Relaxed crystal structures

Zn3PI2Br (Pm), relaxed in HSEsol:
{"group": "Pm", "cell": {"a": 6.83, "b": 4.064, "c": 7.027, "beta": 90.16}, "sites": [["Zn", "1a", 0, 0, 0], ["Zn", "1a", 0.4597, 0, 0.7264], ["Zn", "1b", 0.0311, 0.5, 0.5768], ["P", "1a", 0.1257, 0, 0.6982], ["I", "1a", 0.623, 0, 0.0592], ["I", "1b", 0.6271, 0.5, 0.5344], ["Br", "1b", 0.1075, 0.5, 0.2013]]}

NaZnP (P4/nmm), relaxed in HSEsol:
{"group": "P4/nmm", "origin": 2, "cell": {"a": 4.02, "c": 6.827}, "sites": [["Zn", "2a", 0.75, 0.25, 0], ["Na", "2c", 0.25, 0.25, 0.6432], ["P", "2c", 0.25, 0.25, 0.2112]]}

SrZn2P2 (P-3m1), relaxed in HSEsol:
{"group": "P-3m1", "cell": {"a": 4.058, "c": 7.034}, "sites": [["Sr", "1a", 0, 0, 0], ["Zn", "2d", "1/3", "2/3", 0.6288], ["P", "2d", "1/3", "2/3", 0.2736]]}

Zn2PI (I-42d), relaxed in HSEsol:
{"group": "I-42d", "cell": {"a": 5.899, "c": 11.567}, "sites": [["P", "4a", 0, 0, 0], ["I", "4b", 0, 0, 0.5], ["Zn", "8d", 0.1646, 0.25, 0.125]]}

Zn4AsPI2 (I-4), relaxed in HSEsol:
{"group": "I-4", "cell": {"a": 5.943, "c": 11.738}, "sites": [["P", "2a", 0, 0, 0], ["As", "2c", 0, 0.5, 0.25], ["I", "2b", 0, 0, 0.5], ["I", "2d", 0, 0.5, 0.75], ["Zn", "8g", 0.1714, 0.2439, 0.1228]]}

Zn4SbPI2 (I-4), relaxed in HSEsol:
{"group": "I-4", "cell": {"a": 6.05, "c": 12.106}, "sites": [["P", "2a", 0, 0, 0], ["Sb", "2c", 0, 0.5, 0.25], ["I", "2b", 0, 0, 0.5], ["I", "2d", 0, 0.5, 0.75], ["Zn", "8g", 0.1835, 0.2311, 0.1185]]}
